Relaxed surfaces of NaAlAs3Sb (Pnma)

Miller indices refer to the conventional cell with roughly a = 9.7 Å, b = 3.8 Å, c = 15.8 Å. A slab's termination, or an adsorbate's site, needn't be the most stable one. Unless it was free, the lattice is the bulk crystal's, which may come from another functional.

A (101) slab (8 Al, 24 As, 8 Na and 8 Sb atoms), relaxed in r2SCAN+rVV10 with the first 18 atoms held:
48
Lattice="3.8385 0 0 0 18.5874 0 0 0 30.1019" pbc="T T F"
As 2.879 4.805 12.183
Sb 2.879 14.837 12.581
As 2.879 12.217 12.924
Na 0.96 2.529 13.128
Sb 0.96 6.098 13.493
Al 0.96 17.769 13.536
Na 0.96 10.087 14.184
As 0.96 15.406 14.332
As 2.879 0.431 14.44
As 0.96 4.588 15.662
As 2.879 8.2 15.77
Na 2.879 13.519 15.918
Al 2.879 5.837 16.566
Sb 2.879 17.508 16.609
Na 2.879 2.49 16.974
As 0.96 11.39 17.178
Sb 0.96 8.769 17.521
As 0.96 0.214 17.919
As 2.879 3.041 7.269
Na 2.879 8.81 8.233
Sb 2.879 12.217 8.213
Al 2.879 0.93 8.564
Na 2.879 15.619 8.632
As 0.96 17.931 8.588
As 0.96 6.397 8.886
Sb 0.96 3.742 8.978
As 0.96 13.521 9.478
As 0.96 9.777 10.318
Al 2.879 6.562 10.434
As 2.879 1.383 11.016
As 0.96 18.394 11.04
Al 0.96 11.984 11.383
As 2.879 8.761 11.623
As 0.96 14.845 18.479
Al 2.879 11.622 18.719
As 0.96 3.636 19.085
As 2.879 5.212 19.062
Al 0.96 17.045 19.668
As 2.879 13.829 19.784
As 2.879 10.085 20.624
Sb 2.879 1.277 21.124
As 2.879 17.21 21.216
Al 0.96 4.089 21.538
As 2.879 5.675 21.514
Na 0.96 7.987 21.47
Sb 0.96 11.39 21.888
Na 0.96 14.796 21.869
As 0.96 1.978 22.833

A (001) slab (8 Al, 24 As, 8 Na and 8 Sb atoms), relaxed in r2SCAN+rVV10 with the first 24 atoms held:
48
Lattice="7.6771 0 0 0 9.6585 0 0 0 30.701" pbc="T T F"
Al 2.879 7.853 12.278
Al 6.717 7.853 12.278
As 0.96 6.432 12.876
As 4.798 6.432 12.876
Na 0.96 3.197 13.318
Na 4.798 3.197 13.318
As 2.879 0.331 13.579
As 6.717 0.331 13.579
As 0.96 9.328 15.09
As 4.798 9.328 15.09
Na 2.879 6.462 15.35
Na 6.717 6.462 15.35
As 2.879 3.227 15.793
As 6.717 3.227 15.793
Al 0.96 1.806 16.391
Al 4.798 1.806 16.391
As 0.96 6.087 17.787
As 4.798 6.087 17.787
Sb 2.879 4.295 18.21
Sb 6.717 4.295 18.21
Sb 2.879 9.125 18.399
Sb 6.717 9.125 18.399
As 0.96 1.258 18.823
As 4.798 1.258 18.823
Na 4.798 8.283 7.598
As 0.96 1.526 7.708
As 4.798 1.576 7.807
Al 2.836 2.484 8.847
Al 6.76 2.484 8.847
As 2.89 8.253 9.823
As 6.706 8.253 9.823
Sb 0.96 0.426 10.199
Sb 4.798 0.485 10.332
Sb 0.96 5.51 10.414
Sb 4.798 5.467 10.425
As 2.863 3.682 10.929
As 6.734 3.682 10.929
Al 0.96 6.717 20.167
Al 4.798 6.725 20.25
As 2.871 8.109 20.845
As 6.726 8.109 20.845
Na 2.895 1.97 21.09
Na 6.702 1.97 21.09
As 0.96 4.47 21.33
As 4.798 4.519 21.419
As 2.855 4.404 22.949
As 6.741 4.404 22.949
Na 0.96 6.832 23.227

A (103) slab (12 Al, 36 As, 12 Na and 12 Sb atoms), relaxed in r2SCAN+rVV10 with the first 26 atoms held:
72
Lattice="3.8385 0 0 0 33.0422 0 0 0 28.5336" pbc="T T F"
Na 2.879 14.206 11.839
Na 0.96 10.366 12.052
Al 0.96 25.168 12.296
As 2.879 26.701 12.455
Sb 2.879 22.151 12.933
As 2.879 4.791 12.956
Al 0.96 19.093 13.332
Sb 0.96 6.566 13.446
As 0.96 16.594 13.445
Na 2.879 29.75 13.621
As 2.879 0.653 13.763
As 0.96 12.99 13.995
As 0.96 23.518 14.165
As 2.879 9.524 14.368
As 2.879 20.052 14.539
As 0.96 32.389 14.77
Na 0.96 3.292 14.912
As 2.879 16.448 15.088
Sb 2.879 26.476 15.088
Al 2.879 13.949 15.202
Sb 0.96 10.892 15.601
As 0.96 28.251 15.577
As 0.96 6.341 16.079
Al 2.879 7.874 16.238
Na 2.879 22.676 16.482
Na 0.96 18.836 16.694
As 2.879 18.345 7.749
Na 0.96 1.999 7.854
Sb 2.879 13.286 8.079
Al 0.96 16.916 8.06
As 2.879 28.988 8.204
As 0.96 8.154 8.688
As 2.879 25.152 8.808
Sb 0.96 30.664 8.781
Al 0.96 10.628 8.982
As 0.96 14.837 9.255
As 0.96 4.468 9.367
Na 2.879 21.745 9.486
As 2.879 1.033 9.836
As 0.96 24.16 10.014
As 2.879 11.624 10.105
As 2.879 7.994 10.347
Na 0.96 27.79 10.296
Sb 2.879 17.987 10.425
Al 2.879 5.465 10.502
As 0.96 19.801 10.94
Sb 0.96 2.434 11.061
As 0.96 30.843 11.473
Al 2.879 32.351 11.626
Al 0.96 0.691 16.907
As 2.879 2.2 17.061
Sb 2.879 30.608 17.473
As 2.879 13.242 17.594
Al 0.96 27.577 18.031
Sb 0.96 15.055 18.108
Na 2.879 5.252 18.238
As 0.96 25.049 18.187
As 0.96 21.418 18.428
As 2.879 8.882 18.519
As 0.96 32.009 18.698
Na 0.96 11.297 19.048
As 2.879 28.575 19.167
As 2.879 18.205 19.279
Al 2.879 22.414 19.552
As 0.96 7.89 19.726
Sb 2.879 2.378 19.753
As 2.879 24.888 19.845
As 0.96 4.054 20.329
Al 2.879 16.127 20.473
Sb 0.96 19.756 20.455
Na 2.879 31.043 20.68
As 0.96 14.697 20.785

A (103) slab (12 Al, 36 As, 12 Na and 12 Sb atoms), relaxed in r2SCAN+rVV10 with the first 26 atoms held:
72
Lattice="3.8385 0 0 0 33.0422 0 0 0 28.5336" pbc="T T F"
Na 2.879 14.206 11.839
Na 0.96 10.366 12.052
Al 0.96 25.168 12.296
As 2.879 26.701 12.455
Sb 2.879 22.151 12.933
As 2.879 4.791 12.956
Al 0.96 19.093 13.332
Sb 0.96 6.566 13.446
As 0.96 16.594 13.445
Na 2.879 29.75 13.621
As 2.879 0.653 13.763
As 0.96 12.99 13.995
As 0.96 23.518 14.165
As 2.879 9.524 14.368
As 2.879 20.052 14.539
As 0.96 32.389 14.77
Na 0.96 3.292 14.912
As 2.879 16.448 15.088
Sb 2.879 26.476 15.088
Al 2.879 13.949 15.202
Sb 0.96 10.892 15.601
As 0.96 28.251 15.577
As 0.96 6.341 16.079
Al 2.879 7.874 16.238
Na 2.879 22.676 16.482
Na 0.96 18.836 16.694
As 2.879 18.336 7.742
Na 0.96 1.894 7.855
Sb 2.879 13.46 8.007
Al 0.96 16.962 8.19
As 2.879 29.07 8.179
As 0.96 7.897 8.556
As 2.879 25.171 8.844
Sb 0.96 30.736 8.778
Al 0.96 10.284 8.94
As 0.96 14.817 9.315
As 0.96 4.397 9.356
Na 2.879 21.786 9.493
As 2.879 0.989 9.841
As 2.879 11.509 9.788
As 0.96 24.14 10.029
As 2.879 7.905 10.224
Na 0.96 27.797 10.247
Sb 2.879 18.027 10.433
Al 2.879 5.379 10.505
As 0.96 19.863 10.972
Sb 0.96 2.38 11.071
As 0.96 30.822 11.478
Al 2.879 32.325 11.644
Al 0.96 0.717 16.89
As 2.879 2.22 17.055
Sb 2.879 30.663 17.463
As 2.879 13.179 17.562
Al 0.96 27.663 18.029
Sb 0.96 15.015 18.101
Na 2.879 5.245 18.286
As 0.96 25.137 18.309
As 2.879 8.902 18.504
As 0.96 21.533 18.745
As 0.96 32.053 18.693
Na 0.96 11.256 19.041
As 2.879 18.225 19.219
As 2.879 28.645 19.177
Al 2.879 22.758 19.593
As 0.96 7.871 19.689
Sb 2.879 2.306 19.756
As 2.879 25.145 19.977
Al 2.879 16.081 20.344
As 0.96 3.972 20.355
Sb 0.96 19.582 20.527
Na 2.879 31.148 20.679
As 0.96 14.706 20.791

A (102) slab (8 Al, 24 As, 8 Na and 8 Sb atoms), relaxed in r2SCAN+rVV10 with the first 16 atoms held:
48
Lattice="3.8385 0 0 0 25.007 0 0 0 27.8844" pbc="T T F"
As 2.879 8.549 11.669
As 2.879 12.192 11.798
As 0.96 15.667 12.074
Na 2.879 21.892 12.697
As 2.879 4.951 13.544
Sb 2.879 18.403 13.53
As 2.879 0.735 13.569
Na 0.96 10.597 13.69
Na 2.879 14.41 14.194
As 0.96 20.056 14.341
As 0.96 24.272 14.316
Sb 0.96 6.604 14.354
Na 0.96 3.115 15.188
As 2.879 9.34 15.81
As 0.96 12.815 16.087
As 0.96 16.458 16.215
As 2.879 18.78 7.227
As 2.879 22.097 7.253
Na 0.96 3.152 8.024
As 0.96 17.465 8.053
Sb 0.96 23.683 8.098
Na 0.96 20.672 9.242
As 2.879 1.85 9.785
As 0.96 5.299 9.979
As 0.96 8.829 10.047
Al 0.96 17.696 10.543
Sb 2.879 14.586 10.571
Al 0.96 11.124 10.744
As 0.96 23.377 10.776
As 2.879 19.116 11.037
Al 2.879 24.827 11.219
Sb 0.96 2.982 11.274
Al 2.879 6.05 11.286
Al 0.96 0.173 16.649
Al 0.96 18.966 16.62
Sb 2.879 21.984 16.58
Al 2.879 7.196 16.824
As 0.96 5.786 17.043
As 2.879 1.578 17.133
Al 2.879 13.696 17.244
Sb 0.96 10.537 17.401
As 2.879 16.075 17.85
As 2.879 19.708 17.935
As 0.96 23.127 18.034
Na 2.879 4.008 18.823
Sb 2.879 0.977 19.803
Na 2.879 21.976 19.857
As 0.96 2.524 20.674

A (102) slab (8 Al, 24 As, 8 Na and 8 Sb atoms), relaxed in r2SCAN+rVV10 with the first 16 atoms held:
48
Lattice="3.8385 0 0 0 25.007 0 0 0 27.8844" pbc="T T F"
As 2.879 8.549 11.669
As 2.879 12.192 11.798
As 0.96 15.667 12.074
Na 2.879 21.892 12.697
As 2.879 4.951 13.544
Sb 2.879 18.403 13.53
As 2.879 0.735 13.569
Na 0.96 10.597 13.69
Na 2.879 14.41 14.194
As 0.96 20.056 14.341
As 0.96 24.272 14.316
Sb 0.96 6.604 14.354
Na 0.96 3.115 15.188
As 2.879 9.34 15.81
As 0.96 12.815 16.087
As 0.96 16.458 16.215
As 2.879 18.803 7.203
As 2.879 22.048 7.265
Na 0.96 3.148 8.022
As 0.96 17.505 8.049
Sb 0.96 23.645 8.093
Na 0.96 20.668 9.271
As 2.879 1.851 9.788
As 0.96 5.3 9.971
As 0.96 8.874 10.045
Sb 2.879 14.564 10.561
Al 0.96 17.691 10.553
Al 0.96 11.21 10.694
As 0.96 23.377 10.777
As 2.879 19.116 11.038
Al 2.879 24.827 11.219
Sb 0.96 2.988 11.273
Al 2.879 6.055 11.274
Al 0.96 18.97 16.615
Sb 2.879 21.986 16.584
Al 0.96 0.171 16.652
Al 2.879 7.193 16.824
As 0.96 5.786 17.037
As 2.879 1.581 17.135
Al 2.879 13.745 17.222
Sb 0.96 10.521 17.39
As 2.879 16.101 17.855
As 2.879 19.706 17.935
As 0.96 23.128 18.04
Na 2.879 4.02 18.82
Sb 2.879 1.002 19.809
Na 2.879 21.969 19.86
As 0.96 2.557 20.672
